Relaxed structures: Pb2HgS2Cl2

Biaxial strain was applied to Pb2HgS2Cl2 in the (001) plane. Positive strain is tensile. Indices refer to the conventional cell of the ordered crystal (C2/m). The atoms and the rest of the lattice relaxed, so that the only stress is the imposed one.

Pb2HgS2Cl2 (C2/m), relaxed in HSE06 (VASP):
{"group": "C2/m", "cell": {"a": 14.235, "b": 4.275, "c": 9.06, "beta": 126.34}, "sites": [["Cl", "4i", 0.0251, 0.5, 0.3257], ["Hg", "2a", 0, 0, 0], ["Pb", "4i", 0.1402, 0, 0.738], ["S", "4i", 0.1888, 0, 0.0785]]}

Pb2HgS2Cl2 (C2/m), relaxed in PBEsol (VASP):
{"group": "C2/m", "cell": {"a": 14.125, "b": 4.155, "c": 8.399, "beta": 125.91}, "sites": [["Cl", "4i", 0.0307, 0.5, 0.3271], ["Hg", "2a", 0, 0, 0], ["Pb", "4i", 0.1413, 0, 0.719], ["S", "4i", 0.1914, 0, 0.09]]}

Pb2HgS2Cl2 (C2/m), +1% biaxial strain in the (001) plane, relaxed in HSE06 (VASP):
{"group": "C2/m", "cell": {"a": 14.381, "b": 4.318, "c": 9.125, "beta": 126.78}, "sites": [["Cl", "4i", 0.0218, 0.5, 0.3233], ["Hg", "2a", 0, 0, 0], ["Pb", "4i", 0.1401, 0, 0.7417], ["S", "4i", 0.1882, 0, 0.0796]]}

Pb2HgS2Cl2 (C2/m), +1% biaxial strain in the (001) plane, relaxed in PBEsol (VASP) (doubtful: it relaxed to a cell whose proportions differ from the given one's by over 8%):
{"group": "C2/m", "cell": {"a": 14.161, "b": 4.195, "c": 8.374, "beta": 125.81}, "sites": [["Cl", "4i", 0.0279, 0.5, 0.7314], ["Hg", "2a", 0, 0, 0], ["Pb", "4i", 0.1414, 0, 0.5614], ["S", "4i", 0.1916, 0, 0.2892]]}

Pb2HgS2Cl2 (C2/m), +1% biaxial strain in the (001) plane, relaxed in r2SCAN (VASP):
{"group": "C2/m", "cell": {"a": 14.348, "b": 4.262, "c": 8.528, "beta": 126.0}, "sites": [["Cl", "4i", 0.0268, 0.5, 0.3223], ["Hg", "2a", 0, 0, 0], ["Pb", "4i", 0.1428, 0, 0.7282], ["S", "4i", 0.1909, 0, 0.0933]]}

Pb2HgS2Cl2 (C2/m), +2% biaxial strain in the (001) plane, relaxed in HSE06 (VASP):
{"group": "C2/m", "cell": {"a": 14.53, "b": 4.361, "c": 9.225, "beta": 127.25}, "sites": [["Cl", "4i", 0.0186, 0.5, 0.3215], ["Hg", "2a", 0, 0, 0], ["Pb", "4i", 0.1397, 0, 0.7458], ["S", "4i", 0.1874, 0, 0.08]]}

Pb2HgS2Cl2 (C2/m), +2% biaxial strain in the (001) plane, relaxed in PBEsol (VASP) (doubtful: it relaxed to a cell whose proportions differ from the given one's by over 8%):
{"group": "C2/m", "cell": {"a": 14.065, "b": 4.237, "c": 8.359, "beta": 125.0}, "sites": [["Cl", "4i", 0.025, 0.5, 0.7283], ["Hg", "2a", 0, 0, 0], ["Pb", "4i", 0.1415, 0, 0.5592], ["S", "4i", 0.1917, 0, 0.2856]]}

Pb2HgS2Cl2 (C2/m), +2% biaxial strain in the (001) plane, relaxed in r2SCAN (VASP):
{"group": "C2/m", "cell": {"a": 14.399, "b": 4.305, "c": 8.544, "beta": 126.01}, "sites": [["Cl", "4i", 0.0236, 0.5, 0.7274], ["Hg", "2a", 0, 0, 0], ["Pb", "4i", 0.1427, 0, 0.5543], ["S", "4i", 0.1908, 0, 0.2857]]}

Pb2HgS2Cl2 (C2/m), +3% biaxial strain in the (001) plane, relaxed in HSE06 (VASP):
{"group": "C2/m", "cell": {"a": 14.678, "b": 4.404, "c": 9.309, "beta": 127.66}, "sites": [["Cl", "4i", 0.0151, 0.5, 0.3193], ["Hg", "2a", 0, 0, 0], ["Pb", "4i", 0.1398, 0, 0.7499], ["S", "4i", 0.1868, 0, 0.081]]}

Pb2HgS2Cl2 (C2/m), +3% biaxial strain in the (001) plane, relaxed in PBEsol (VASP) (doubtful: it relaxed to a cell whose proportions differ from the given one's by over 8%):
{"group": "C2/m", "cell": {"a": 13.981, "b": 4.278, "c": 8.362, "beta": 124.29}, "sites": [["Cl", "4i", 0.0219, 0.5, 0.7248], ["Hg", "2a", 0, 0, 0], ["Pb", "4i", 0.1417, 0, 0.5567], ["S", "4i", 0.1918, 0, 0.2825]]}

Pb2HgS2Cl2 (C2/m), +3% biaxial strain in the (001) plane, relaxed in r2SCAN (VASP) (doubtful: it relaxed to a cell whose proportions differ from the given one's by over 8%):
{"group": "C2/m", "cell": {"a": 14.358, "b": 4.347, "c": 8.586, "beta": 125.58}, "sites": [["Cl", "4i", 0.0204, 0.5, 0.7233], ["Hg", "2a", 0, 0, 0], ["Pb", "4i", 0.1425, 0, 0.5506], ["S", "4i", 0.1906, 0, 0.2835]]}

Pb2HgS2Cl2 (C2/m), +3% biaxial strain in the (001) plane, other dimensions held, relaxed in HSE06 (VASP):
{"group": "C2/m", "cell": {"a": 14.662, "b": 4.404, "c": 9.152, "beta": 127.06}, "sites": [["Cl", "4i", 0.0132, 0.5, 0.3158], ["Hg", "2a", 0, 0, 0], ["Pb", "4i", 0.1413, 0, 0.749], ["S", "4i", 0.1872, 0, 0.0843]]}

Pb2HgS2Cl2 (C2/m), +3% biaxial strain in the (001) plane, other dimensions held, relaxed in PBEsol (VASP):
{"group": "C2/m", "cell": {"a": 14.3, "b": 4.278, "c": 8.478, "beta": 125.32}, "sites": [["Cl", "4i", 0.0189, 0.5, 0.721], ["Hg", "2a", 0, 0, 0], ["Pb", "4i", 0.1417, 0, 0.5522], ["S", "4i", 0.1905, 0, 0.2837]]}

Pb2HgS2Cl2 (C2/m), +3% biaxial strain in the (001) plane, other dimensions held, relaxed in r2SCAN (VASP):
{"group": "C2/m", "cell": {"a": 14.576, "b": 4.347, "c": 8.613, "beta": 125.99}, "sites": [["Cl", "4i", 0.0176, 0.5, 0.7208], ["Hg", "2a", 0, 0, 0], ["Pb", "4i", 0.1431, 0, 0.5493], ["S", "4i", 0.1897, 0, 0.2831]]}
